Relaxed structures from a DFT study of these cases:
- tricarbonyl(cycloheptatriene)molybdenum adsorbed on a full inhibitor layer of butylphosphonic acid (bound by BuPO3H2 + OH* → PC4H10O3* + H2O; 3.4 per nm²) on amorphous SiO2 with 4.1 OH per nm²
- the reaction [C4H10O3P]* + Mo(cht)(CO)3 → [C4H10O3P]Mo(cht)(CO)2* + CO (Mo(cht)(CO)3 = tricarbonyl(cycloheptatriene)molybdenum) at a full inhibitor layer of butylphosphonic acid (bound by BuPO3H2 + OH* → PC4H10O3* + H2O; 3.4 per nm²) on amorphous SiO2 with 4.1 OH per nm²
- the reaction O-H* + Mo(cht)(CO)3 → O-Mo(CO)3(cht·H)* (Mo(cht)(CO)3 = tricarbonyl(cycloheptatriene)molybdenum) at a full inhibitor layer of butylphosphonic acid (bound by BuPO3H2 + OH* → PC4H10O3* + H2O; 3.4 per nm²) on amorphous SiO2 with 4.1 OH per nm²
- the reaction Mo(cht)(CO)3 → Mo(cht)(CO)2* + CO (Mo(cht)(CO)3 = tricarbonyl(cycloheptatriene)molybdenum) at a full inhibitor layer of butylphosphonic acid (bound by BuPO3H2 + OH* → PC4H10O3* + H2O; 3.4 per nm²) on amorphous SiO2 with 4.1 OH per nm²
- tricarbonyl(cycloheptatriene)molybdenum adsorbed on a full inhibitor layer of butylphosphonic acid (bound by BuPO3H2 + OH* → PC4H10O3* + H2O; 3.4 per nm²), less one molecule per cell, on amorphous SiO2 with 4.1 OH per nm²
- the reaction O-H* + Mo(cht)(CO)3 → O-Mo(CO)3(cht·H)* (Mo(cht)(CO)3 = tricarbonyl(cycloheptatriene)molybdenum) at a full inhibitor layer of butylphosphonic acid (bound by BuPO3H2 + OH* → PC4H10O3* + H2O; 3.4 per nm²), less one molecule per cell, on amorphous SiO2 with 4.1 OH per nm²
- the reaction [C4H10O3P]* + Mo(cht)(CO)3 → [C4H10O3P]Mo(cht)(CO)2* + CO (Mo(cht)(CO)3 = tricarbonyl(cycloheptatriene)molybdenum) at a full inhibitor layer of butylphosphonic acid (bound by BuPO3H2 + OH* → PC4H10O3* + H2O; 3.4 per nm²), less one molecule per cell, on amorphous SiO2 with 4.1 OH per nm²
- the reaction Mo(cht)(CO)3 → Mo(cht)(CO)2* + CO (Mo(cht)(CO)3 = tricarbonyl(cycloheptatriene)molybdenum) at a full inhibitor layer of butylphosphonic acid (bound by BuPO3H2 + OH* → PC4H10O3* + H2O; 3.4 per nm²), less one molecule per cell, on amorphous SiO2 with 4.1 OH per nm²

They can include metastable forms and reference structures, such as a clean host or a free molecule. Learned potentials proposed many of the starting structures, and made any amorphous part.

A slab (C30H65MoO73P5Si29), relaxed in r2SCAN+rVV10 with the first 34 atoms held:
203
Lattice="12.0481 0 0 -0.1842 12.0409 0 0 0 32.5" pbc="T T F"
H 6.495 8.504 6
H 1.397 2.37 6.221
H 5.891 4.253 6.189
H 11.44 11.547 6.236
O 0.269 11.591 6.618
O 0.771 2.226 6.933
O 8.161 3.645 7.092
H 10.633 4.226 7.212
Si 6.606 3.958 7.436
Si 6.571 8.685 7.449
Si 0.771 0.764 7.654
O 7.192 10.182 7.744
H 2.94 4.14 7.884
Si 9.444 3.98 8.027
O 5.941 2.668 8.148
O 7.549 7.546 8.092
O 5.076 8.57 8.086
O 2.237 0.405 8.21
O 6.488 5.182 8.481
O 9.145 0.083 8.704
O 11.695 0.874 8.784
O 9.067 5.368 8.81
O 3.884 10.753 8.875
O 9.703 2.679 8.951
Si 7.654 6.183 8.968
Si 7.948 10.878 9.001
Si 3.326 0.06 9.347
Si 10.2 1.178 9.301
Si 4.285 9.267 9.312
O 8.806 9.659 9.647
O 2.968 8.441 9.835
O 6.863 11.426 10.101
O 5.329 9.28 10.562
O 2.308 11.819 10.685
Si 2.993 4.303 9.331
O 3.013 5.898 9.469
O 4.475 1.161 9.663
Si 5.35 2.523 9.66
O 4.357 3.741 9.986
O 1.773 3.622 10.154
O 7.31 6.466 10.517
Si 2.855 7.027 10.581
O 6.515 2.672 10.795
O 10.316 1.084 10.9
Si 9.192 9.482 11.216
O 1.413 6.81 11.291
O 10.681 10.015 11.448
O 11.715 3.248 11.566
O 4.132 7.043 11.593
Si 1.279 3.321 11.673
O 9.009 7.973 11.75
Si 7.097 11.485 11.715
O 9.036 3.164 11.792
Si 10.443 2.329 11.943
Si 4.984 8.398 11.924
O 7.898 0.883 12.035
Si 7.591 2.455 11.983
Si 7.68 7.066 11.962
Si 2 0.316 12.119
O 8.18 10.373 12.101
O 1.985 1.946 12.204
O 0.306 11.864 12.278
O 6.416 7.937 12.531
O 1.653 4.586 12.649
Si 1.141 6.128 12.739
Si 11.462 10.612 12.725
O 5.876 11.306 12.773
O 4.009 9.262 12.887
O 8.037 5.887 12.996
O 0.366 9.383 13.173
O 11.644 6.195 13.267
O 2.718 11.621 13.252
O 10.734 1.739 13.399
O 7.039 2.808 13.492
H 5.716 4.16 13.815
O 1.893 7.158 13.768
Si 3.343 10.295 13.949
O 10.458 11.185 13.864
O 5.295 5 14.076
Si 1.121 8.506 14.299
Si 5.892 11.363 14.418
Si 10.265 0.613 14.465
Si 8.532 5.585 14.502
O 9.279 4.172 14.586
O 8.7 0.93 14.666
H 4.462 7.296 14.714
Si 7.412 1.872 14.809
Si 11.257 6.556 14.816
O 6.176 0.836 14.946
O 2.26 9.498 14.871
O 9.642 6.733 14.953
O 7.081 10.415 14.967
O 4.496 10.775 14.957
O -0.061 7.951 15.273
H 9.649 3.967 15.499
P 5.672 5.463 15.545
O 7.247 5.745 15.501
C 4.849 7.051 15.706
O 11.099 0.968 15.795
O 11.86 5.381 15.751
H 8.77 8.124 15.767
H 5.604 7.799 15.961
O 7.504 2.798 16.13
O 8.01 8.501 16.245
P 7.91 10.078 16.288
O 9.204 10.777 16.316
H 0.799 11.005 16.262
O 5.312 4.504 16.607
H 3.097 6.128 16.582
H 3.074 7.886 16.57
C 3.716 7.017 16.741
H 11.315 10.424 16.927
O 10.247 3.927 17.002
C 0.136 11.052 17.132
P 11.751 0.685 17.195
P 11.456 4.781 17.188
O 0.816 1.655 17.425
H 5.301 2.919 17.407
H 0.707 3.018 17.563
H 5.934 9.735 17.558
H 2.886 10.764 17.607
P 7.323 2.431 17.679
O 0.666 4.076 17.716
C 6.843 10.333 17.693
H 6.563 11.39 17.719
O 5.777 2.161 17.823
H 10.375 6.797 17.756
H 7.75 4.757 17.909
H 0.066 6.876 18.02
H 9.681 0.943 18.086
O 8.105 1.228 18.053
C 11.227 6.253 18.186
C 4.201 7.049 18.185
O 10.656 0.787 18.291
H 4.974 6.29 18.33
H 2.491 0.177 18.393
H 4.672 8.02 18.384
H 0.911 9.502 18.393
C 0.891 10.598 18.387
C 2.319 11.128 18.473
C 7.725 3.914 18.603
H 7.914 8.902 18.902
H 8.743 3.767 18.967
H 2.633 5.816 19.036
H 2.254 7.537 19.011
C 7.591 9.947 18.974
H 8.497 10.556 19.045
C 3.062 6.814 19.165
H 5.758 4.381 19.348
H 0.331 10.889 19.285
H 2.456 3.196 19.467
C 11.008 6.036 19.681
H 0.572 1.848 19.787
C 6.756 4.191 19.755
H 10.127 5.408 19.843
H 3.129 9.628 19.828
C 3.008 10.713 19.763
H 3.996 11.169 19.845
H 7.364 6.247 19.93
H 10.036 7.942 19.9
H 11.859 5.493 20.103
H 3.383 6.914 20.201
H 5.843 9.529 20.157
C 6.759 10.124 20.236
H 11.748 7.959 20.287
H 6.446 11.171 20.315
C 2.434 2.635 20.395
H 6.669 3.309 20.398
C 10.829 7.372 20.401
C 1.303 1.827 20.584
C 7.21 5.383 20.59
H 2.42 11.027 20.629
H 8.183 5.152 21.034
H 4.084 3.785 21.095
C 3.473 2.922 21.34
H 5.245 6.011 21.268
H 7.852 8.667 21.409
C 7.538 9.712 21.477
H 8.441 10.318 21.589
C 6.219 5.742 21.687
H 11.954 0.747 21.77
C 0.939 1.078 21.751
C 10.496 7.228 21.88
H 9.568 6.671 22.024
O 1.759 6.368 22.109
C 1.649 5.22 22.209
H 3.66 0.185 22.349
H 6.567 6.589 22.281
H 10.378 8.206 22.349
Mo 1.415 3.279 22.427
C 11.528 3.639 22.408
O 10.393 3.86 22.359
H 6.07 4.902 22.37
H 11.284 6.696 22.412
H 6.944 9.823 22.385
C 3.678 2.335 22.573
C 1.689 0.886 22.894
C 3.194 0.962 22.969
H 4.425 2.798 23.208
H 1.178 0.426 23.732
H 3.498 0.771 23.998
C 1.46 3.53 24.393
O 1.516 3.622 25.539

A slab (C30H65MoO73P5Si29), relaxed in r2SCAN+rVV10 with the first 34 atoms held:
203
Lattice="12.0481 0 0 -0.1842 12.0409 0 0 0 32.5" pbc="T T F"
H 6.495 8.504 6
H 1.397 2.37 6.221
H 5.891 4.253 6.189
H 11.44 11.547 6.236
O 0.269 11.591 6.618
O 0.771 2.226 6.933
O 8.161 3.645 7.092
H 10.633 4.226 7.212
Si 6.606 3.958 7.436
Si 6.571 8.685 7.449
Si 0.771 0.764 7.654
O 7.192 10.182 7.744
H 2.94 4.14 7.884
Si 9.444 3.98 8.027
O 5.941 2.668 8.148
O 7.549 7.546 8.092
O 5.076 8.57 8.086
O 2.237 0.405 8.21
O 6.488 5.182 8.481
O 9.145 0.083 8.704
O 11.695 0.874 8.784
O 9.067 5.368 8.81
O 3.884 10.753 8.875
O 9.703 2.679 8.951
Si 7.654 6.183 8.968
Si 7.948 10.878 9.001
Si 3.326 0.06 9.347
Si 10.2 1.178 9.301
Si 4.285 9.267 9.312
O 8.806 9.659 9.647
O 2.968 8.441 9.835
O 6.863 11.426 10.101
O 5.329 9.28 10.562
O 2.308 11.819 10.685
Si 2.998 4.298 9.332
O 3.005 5.893 9.492
O 4.47 1.164 9.658
Si 5.357 2.52 9.666
O 4.365 3.745 9.986
O 1.779 3.607 10.146
O 7.295 6.482 10.505
Si 2.831 7.033 10.588
O 6.512 2.645 10.803
O 10.317 1.092 10.901
Si 9.195 9.491 11.216
O 1.384 6.822 11.292
O 11.711 3.262 11.546
O 10.671 10.05 11.468
O 4.114 7.042 11.617
Si 1.275 3.316 11.662
O 9.024 7.977 11.733
Si 7.101 11.488 11.718
O 9.017 3.177 11.764
Si 10.424 2.358 11.921
Si 7.703 7.059 11.947
Si 4.998 8.407 11.923
Si 7.578 2.457 12.013
Si 1.998 0.314 12.123
O 7.904 0.879 12.058
O 8.174 10.366 12.101
O 1.982 1.947 12.205
O 0.298 11.884 12.298
O 6.43 7.932 12.521
O 1.652 4.594 12.629
Si 1.094 6.121 12.734
Si 11.428 10.656 12.756
O 5.879 11.27 12.768
O 8.129 5.86 12.922
O 3.997 9.259 12.864
H 4.649 5.734 13.049
O 0.318 9.417 13.218
O 11.608 6.147 13.29
O 2.707 11.608 13.258
O 10.701 1.804 13.392
O 7.072 2.81 13.513
O 5.421 5.371 13.506
O 1.846 7.154 13.757
Si 3.336 10.277 13.946
O 10.421 11.255 13.883
Si 1.082 8.505 14.307
Si 5.893 11.351 14.413
Si 10.252 0.701 14.477
Si 8.472 5.538 14.463
H 4.184 7.462 14.625
O 9.205 4.133 14.684
O 8.701 0.988 14.785
Si 11.197 6.534 14.832
O 6.156 0.822 14.908
Si 7.365 1.904 14.851
O 9.576 6.697 14.948
O 2.263 9.458 14.86
O 4.505 10.732 14.946
O 7.1 10.434 14.992
P 5.503 5.573 15.079
O 7.075 5.698 15.302
O -0.107 7.932 15.263
C 4.795 7.177 15.485
H 9.512 4.021 15.639
H 5.616 7.895 15.554
H 8.693 8.017 15.708
O 11.149 1.032 15.78
O 4.88 4.473 15.831
O 11.771 5.385 15.819
H 1.242 11.65 15.885
O 7.902 8.393 16.141
O 7.311 2.78 16.202
P 7.84 9.956 16.313
H 0.028 10.489 16.441
O 9.181 10.581 16.425
H 3.079 6.497 16.599
C 3.913 7.195 16.738
H 4.884 3.211 16.845
H 3.478 8.198 16.812
C 0.664 11.325 16.756
H 3.412 11.772 17.099
P 11.778 0.614 17.169
O 9.998 4.217 17.167
P 11.28 4.964 17.298
O 5.143 2.462 17.444
H 5.819 9.66 17.502
H 9.838 11.473 17.515
H 10.49 7.172 17.631
P 6.699 2.444 17.658
H 1.944 9.909 17.748
C 6.772 10.158 17.715
O 0.41 1.752 17.824
H 6.586 11.231 17.847
H 0.391 3.165 17.858
O 0.413 4.208 17.929
C 1.603 10.94 17.904
O 10.623 0.046 18.042
H 6.961 4.769 17.987
H 4.994 5.838 18.005
C 4.623 6.865 18.044
C 2.813 11.862 18.012
H 2.663 0.859 18.057
H 0.128 6.976 18.101
O 7.17 1.16 18.206
C 11.183 6.52 18.177
H 5.502 7.511 18.16
C 7.15 3.888 18.609
H 8.232 3.847 18.76
H 7.717 8.521 18.781
H 1.05 10.935 18.851
C 7.454 9.57 18.962
H 8.395 10.103 19.131
H 4.75 0.129 19.246
H 2.838 6.345 19.154
C 3.691 7.025 19.238
H 3.991 10.5 19.217
C 3.671 11.545 19.224
H 3.3 8.045 19.3
C 10.736 6.409 19.635
H 0.599 8.533 19.595
H 10.39 3.258 19.726
H 5.315 3.977 19.748
H 9.73 5.979 19.67
H 10.128 8.469 19.762
C 6.394 3.98 19.935
H 8.655 1.691 20.021
H 5.647 9.146 20.049
H 6.559 6.114 20.094
H 11.392 5.717 20.174
H 4.2 6.807 20.178
C 6.6 9.658 20.22
H 3.116 11.71 20.152
C 10.74 7.766 20.339
C 10.593 2.417 20.381
H 6.352 10.706 20.416
H 10.182 11.546 20.432
H 6.603 3.095 20.546
C 0.087 8.345 20.542
C 9.577 1.503 20.559
C 6.776 5.234 20.713
H 0.47 3.267 20.759
H 7.858 5.236 20.878
C 9.747 0.109 21.108
C 11.846 2.475 21.071
H 0.709 7.663 21.127
H 0.041 9.295 21.077
H 8.578 11.684 21.142
H 10.252 7.649 21.307
H 7.523 7.984 21.25
C 7.3 9.039 21.423
H 8.25 9.537 21.63
H 4.974 5.347 21.915
C 6.059 5.34 22.05
C 0.215 1.707 22.167
H 6.684 9.109 22.32
C 10.312 0.134 22.504
H 1.162 1.989 22.611
C 9.821 4.509 22.622
H 6.339 6.249 22.583
Mo 10.133 2.576 22.69
H 6.303 4.491 22.69
O 9.655 5.656 22.686
C 11.526 0.688 22.859
C 8.226 2.267 23.109
H 9.664 11.528 23.24
O 7.115 2.018 23.294
H 11.923 0.426 23.834
C 10.522 2.976 24.586
O 10.736 3.257 25.683

A slab (C30H65MoO73P5Si29), relaxed in r2SCAN+rVV10 with the first 34 atoms held:
203
Lattice="12.0481 0 0 -0.1842 12.0409 0 0 0 32.5" pbc="T T F"
H 6.495 8.504 6
H 1.397 2.37 6.221
H 5.891 4.253 6.189
H 11.44 11.547 6.236
O 0.269 11.591 6.618
O 0.771 2.226 6.933
O 8.161 3.645 7.092
H 10.633 4.226 7.212
Si 6.606 3.958 7.436
Si 6.571 8.685 7.449
Si 0.771 0.764 7.654
O 7.192 10.182 7.744
H 2.94 4.14 7.884
Si 9.444 3.98 8.027
O 5.941 2.668 8.148
O 7.549 7.546 8.092
O 5.076 8.57 8.086
O 2.237 0.405 8.21
O 6.488 5.182 8.481
O 9.145 0.083 8.704
O 11.695 0.874 8.784
O 9.067 5.368 8.81
O 3.884 10.753 8.875
O 9.703 2.679 8.951
Si 7.654 6.183 8.968
Si 7.948 10.878 9.001
Si 3.326 0.06 9.347
Si 10.2 1.178 9.301
Si 4.285 9.267 9.312
O 8.806 9.659 9.647
O 2.968 8.441 9.835
O 6.863 11.426 10.101
O 5.329 9.28 10.562
O 2.308 11.819 10.685
Si 2.996 4.299 9.331
O 3.006 5.894 9.469
O 4.472 1.163 9.663
Si 5.354 2.521 9.66
O 4.361 3.742 9.99
O 1.78 3.614 10.159
O 7.311 6.469 10.515
Si 2.854 7.027 10.578
O 6.527 2.663 10.781
O 10.326 1.087 10.901
Si 9.198 9.485 11.215
O 1.41 6.809 11.288
O 10.685 10.021 11.457
O 11.724 3.252 11.58
O 4.136 7.036 11.585
Si 1.288 3.315 11.677
O 9.021 7.973 11.745
Si 7.104 11.488 11.714
O 9.042 3.165 11.782
Si 10.445 2.332 11.946
Si 4.988 8.393 11.927
O 7.904 0.884 12.038
Si 7.592 2.461 11.983
Si 7.685 7.075 11.956
Si 2.006 0.308 12.125
O 8.188 10.376 12.1
O 1.994 1.942 12.214
O 0.311 11.863 12.291
O 6.433 7.963 12.516
O 1.678 4.588 12.65
Si 1.136 6.126 12.735
Si 11.454 10.622 12.74
O 5.88 11.296 12.768
O 4.009 9.247 12.894
O 8.029 5.895 12.991
O 0.345 9.387 13.207
O 11.643 6.168 13.274
O 2.721 11.605 13.255
O 10.737 1.745 13.403
O 7.043 2.82 13.475
O 1.883 7.155 13.765
H 4.497 5.165 13.902
O 10.447 11.204 13.873
Si 3.346 10.279 13.956
O 5.12 5.852 14.169
Si 1.116 8.501 14.314
Si 5.9 11.358 14.41
Si 10.262 0.634 14.483
Si 8.515 5.572 14.49
O 9.259 4.159 14.578
O 8.706 0.98 14.704
Si 7.393 1.905 14.787
Si 11.249 6.533 14.822
O 6.186 0.83 14.933
O 2.265 9.482 14.884
O 9.634 6.714 14.955
O 7.089 10.4 14.962
O 4.506 10.765 14.956
O -0.061 7.923 15.285
H 9.616 3.953 15.496
O 7.236 5.733 15.496
P 5.661 5.635 15.651
O 11.135 0.98 15.801
O 11.843 5.355 15.765
H 8.791 8.156 15.796
H 5.44 7.969 15.924
O 7.443 2.829 16.12
H 3.118 7.045 16.177
O 5.154 4.388 16.255
O 8.059 8.539 16.312
P 7.922 10.115 16.292
O 9.204 10.837 16.303
H 11.409 10.467 16.468
C 5.234 7.104 16.563
H 1.026 11.027 16.737
O 10.18 3.924 16.999
C 3.781 7.089 17.046
P 11.67 0.635 17.242
H 5.147 2.836 17.213
P 11.41 4.748 17.186
C 0.021 10.982 17.168
H 3.638 9.223 17.328
H 5.937 7.16 17.4
O 0.74 1.566 17.581
P 7.17 2.441 17.634
H 0.623 2.944 17.615
H 3.597 6.178 17.622
H 5.959 9.799 17.595
H 6.525 11.476 17.586
O 5.625 2.121 17.691
O 0.595 4.007 17.722
H 10.524 6.891 17.676
C 6.845 10.434 17.674
C 3.441 8.309 17.9
H 9.553 0.934 18.029
O 7.974 1.271 18.062
H 2.365 8.3 18.099
H 8.339 4.396 18.153
C 11.179 6.195 18.216
O 10.511 0.754 18.269
H 0.107 6.677 18.315
H 0.252 9.179 18.286
H 6.601 4.579 18.47
C 0.042 10.233 18.501
C 7.464 3.918 18.597
H 11.091 10.261 18.948
H 8.577 10.707 18.92
C 7.59 10.24 19
H 2.051 10.804 19.001
H 5.269 8.385 19.098
C 4.186 8.344 19.229
H 7.76 9.17 19.174
H 9.569 5.492 19.447
H 2.114 2.389 19.486
C 1.072 10.757 19.493
C 10.577 5.889 19.586
O 1.943 6.103 19.739
H 3.957 7.458 19.823
H 3.899 9.22 19.813
H 0.826 11.787 19.767
H 10.108 7.964 19.917
H 11.861 2.59 19.963
H 6.708 11.915 19.983
H 8.566 2.91 20.145
C 7.703 3.583 20.073
H 11.157 5.105 20.086
H 6.198 2.05 20.249
C 6.863 10.853 20.191
H 5.872 10.4 20.296
C 1.839 2.197 20.516
C 10.519 7.12 20.484
H 1.413 8.858 20.487
H 7.978 4.503 20.599
C 1.896 5.279 20.553
H 5.656 3.648 20.726
C 1.159 9.891 20.742
C 0.455 2.418 20.82
C 6.506 2.957 20.779
H 11.537 7.406 20.763
H 3.856 1.902 21.026
H 0.207 9.874 21.278
C 2.844 1.894 21.412
H 1.924 10.254 21.432
H 8.634 11.164 21.397
H 8.628 6.734 21.473
C 7.655 10.683 21.479
C 9.68 6.882 21.731
H 7.824 9.626 21.702
Mo 1.74 3.998 22.024
C 11.907 2.565 22.081
H 10.86 2.852 22.076
C 6.815 2.617 22.23
H 7.626 1.886 22.29
H 10.021 5.995 22.269
H 7.136 11.123 22.332
H 9.741 7.725 22.421
H 2.123 0.268 22.634
H 5.946 2.195 22.738
C 3.499 4.598 22.699
C 2.613 1.243 22.754
H 7.115 3.507 22.787
C 0.913 5.535 22.937
O 4.536 4.911 23.096
H 3.576 1.06 23.23
C 0.496 2.529 23.367
O 0.459 6.478 23.43
C 1.793 2.147 23.641
H 11.964 2.954 24.18
H 2.15 2.32 24.649

A slab (C20H57O70P5Si29), relaxed in r2SCAN+rVV10 with the first 34 atoms held:
181
Lattice="12.0481 0 0 -0.1842 12.0409 0 0 0 30" pbc="T T F"
H 6.495 8.504 6
H 1.397 2.37 6.221
H 5.891 4.253 6.189
H 11.44 11.547 6.236
O 0.269 11.591 6.618
O 0.771 2.226 6.933
O 8.161 3.645 7.092
H 10.633 4.226 7.212
Si 6.606 3.958 7.436
Si 6.571 8.685 7.449
Si 0.771 0.764 7.654
O 7.192 10.182 7.744
H 2.94 4.14 7.884
Si 9.444 3.98 8.027
O 5.941 2.668 8.148
O 7.549 7.546 8.092
O 5.076 8.57 8.086
O 2.237 0.405 8.21
O 6.488 5.182 8.481
O 9.145 0.083 8.704
O 11.695 0.874 8.784
O 9.067 5.368 8.81
O 3.884 10.753 8.875
O 9.703 2.679 8.951
Si 7.654 6.183 8.968
Si 7.948 10.878 9.001
Si 3.326 0.06 9.346
Si 10.2 1.178 9.301
Si 4.285 9.267 9.312
O 8.806 9.659 9.647
O 2.968 8.441 9.835
O 6.863 11.426 10.101
O 5.329 9.28 10.562
O 2.308 11.819 10.685
Si 2.992 4.302 9.329
O 3.008 5.896 9.473
O 4.477 1.159 9.663
Si 5.354 2.52 9.664
O 4.353 3.734 9.99
O 1.759 3.626 10.136
O 7.299 6.475 10.51
Si 2.848 7.028 10.581
O 6.516 2.659 10.806
O 10.311 1.083 10.907
Si 9.183 9.484 11.22
O 1.4 6.825 11.284
O 10.658 10.045 11.467
O 11.705 3.237 11.568
O 4.125 7.038 11.593
Si 1.267 3.324 11.654
O 9.007 7.971 11.747
Si 7.088 11.478 11.712
O 9.033 3.142 11.834
Si 4.978 8.394 11.922
Si 10.443 2.313 11.971
Si 7.581 2.44 12.01
Si 7.674 7.067 11.956
Si 1.997 0.325 12.112
O 7.892 0.866 12.061
O 8.159 10.358 12.104
O 1.991 1.956 12.177
O 0.296 11.891 12.279
O 6.409 7.935 12.532
O 1.632 4.597 12.624
Si 1.117 6.137 12.728
Si 11.453 10.64 12.736
O 5.846 11.291 12.743
O 3.99 9.255 12.876
O 8.025 5.872 12.97
O 0.374 9.408 13.142
O 2.716 11.623 13.238
O 11.623 6.192 13.264
O 10.765 1.751 13.441
O 7.023 2.785 13.516
H 5.702 4.17 13.842
O 1.866 7.164 13.762
Si 3.327 10.291 13.934
O 10.477 11.206 13.906
O 5.277 5.019 14.065
H 2.857 3.439 14.314
Si 1.102 8.523 14.279
Si 5.884 11.329 14.383
Si 10.291 0.638 14.523
Si 8.499 5.603 14.49
O 9.221 4.181 14.624
O 8.724 0.95 14.717
H 1.681 1.26 14.723
H 4.259 7.246 14.671
Si 7.407 1.863 14.846
Si 11.218 6.592 14.8
O 6.203 0.78 14.939
O 9.601 6.77 14.918
O 2.242 9.507 14.862
O 7.069 10.336 14.89
O 4.487 10.761 14.942
H 4.002 2.277 15.004
C 3.082 2.84 15.194
O -0.102 7.993 15.233
P 5.641 5.548 15.515
O 7.212 5.815 15.471
C 1.945 1.91 15.564
H 9.523 4.06 15.58
C 4.798 7.129 15.615
H 5.552 7.917 15.668
H 1.051 2.504 15.776
O 11.807 5.449 15.79
O 11.072 0.891 15.912
H 8.598 8.016 15.869
H 3.282 3.53 16.014
O 7.406 2.782 16.167
O 7.823 8.411 16.312
P 7.748 9.982 16.284
H 1.015 11.264 16.287
O 9.086 10.609 16.355
H 3.27 0.562 16.589
O 5.276 4.653 16.626
H 3.105 6.376 16.728
H 3.236 8.129 16.673
C 2.303 1.045 16.766
C 3.815 7.208 16.793
O 9.941 4.367 17.084
C 1.081 12.011 17.085
P 11.266 5.023 17.248
H 5.122 3.098 17.266
H 5.635 9.84 17.285
P 11.671 0.621 17.363
H 9.943 11.132 17.428
H 10.725 7.321 17.523
C 6.56 10.368 17.539
H 6.377 11.445 17.473
H 2.439 1.685 17.643
O 5.464 2.258 17.66
P 7.041 2.36 17.692
O 0.339 4.169 17.858
H 0.072 3.146 17.986
H 7.447 4.672 18.038
H 1.346 11.47 17.999
O 10.656 11.539 18.025
O 7.672 1.092 18.081
O 11.699 1.855 18.185
C 11.21 6.568 18.156
C 4.459 7.214 18.176
H 5.176 8.038 18.241
H 5.029 6.293 18.318
H 0.196 6.901 18.296
C 7.479 3.79 18.679
H 8.52 3.647 18.977
H 7.239 8.965 19.047
C 7.027 10.037 18.957
H 2.813 8.252 19.144
H 7.956 10.576 19.162
H 9.437 6.168 19.3
H 2.739 6.491 19.278
C 3.417 7.349 19.278
C 10.468 6.483 19.488
H 10.086 8.598 19.535
H 5.528 4.081 19.558
H 5.013 9.984 19.714
C 6.564 3.969 19.891
H 5.826 11.53 19.903
C 5.971 10.448 19.978
H 10.921 5.714 20.122
H 6.936 6.074 20.071
C 10.474 7.827 20.211
H 3.882 7.406 20.264
H 11.509 8.112 20.431
H 6.591 3.073 20.521
C 6.957 5.187 20.718
H 7.994 5.081 21.055
H 8.608 7.587 21.283
C 6.354 10.061 21.398
C 9.656 7.809 21.493
H 6.462 8.977 21.493
H 5.004 5.515 21.597
H 7.306 10.514 21.683
C 6.043 5.402 21.915
H 9.695 8.772 22.003
H 5.6 10.386 22.117
H 10.023 7.047 22.185
H 6.32 6.295 22.478
H 6.087 4.551 22.598
